Relaxed structures from a DFT study of gaseous Sn(O2CH)2; name: bis(formato)tin

They can include metastable forms and fragments. An ion may have rearranged or come apart. Learned potentials proposed many of the starting structures.

The neutral form of Sn(O2CH)2 (2 C, 2 H, 4 O and 1 Sn atoms, singlet), relaxed in ωB97X-D3(BJ):
9
pbc="F F F"
Sn 0.097 0.42 1.445
O -1.169 0.998 -0.236
C -0.308 1.8 -0.723
O 0.812 1.938 -0.192
H -0.578 2.373 -1.62
O -0.76 -1.709 0.973
C 0.281 -1.918 0.319
O 1.167 -1.012 0.194
H 0.458 -2.89 -0.16

The cation of Sn(O2CH)2 (2 C, 2 H, 4 O and 1 Sn atoms, charge +1, doublet), relaxed in ωB97X-D3(BJ):
9
pbc="F F F"
Sn 0.088 0.32 1.108
O -1.218 1.088 -0.351
C -0.352 1.951 -0.713
O 0.757 1.984 -0.107
H -0.566 2.64 -1.535
O -0.679 -1.707 1.073
C 0.326 -2.045 0.387
O 1.197 -1.158 0.104
H 0.447 -3.073 0.034

The anion of Sn(O2CH)2 (2 C, 2 H, 4 O and 1 Sn atoms, charge -1, doublet), relaxed in ωB97X-D3(BJ):
9
pbc="F F F"
Sn -0.914 0.007 0.714
O -1.187 3.008 0.119
C -0.227 2.59 -0.522
O 0.221 1.389 -0.548
H 0.351 3.29 -1.164
O -0.425 -2.995 1.15
C 0.428 -2.591 0.365
O 0.569 -1.395 -0.075
H 1.183 -3.301 -0.039
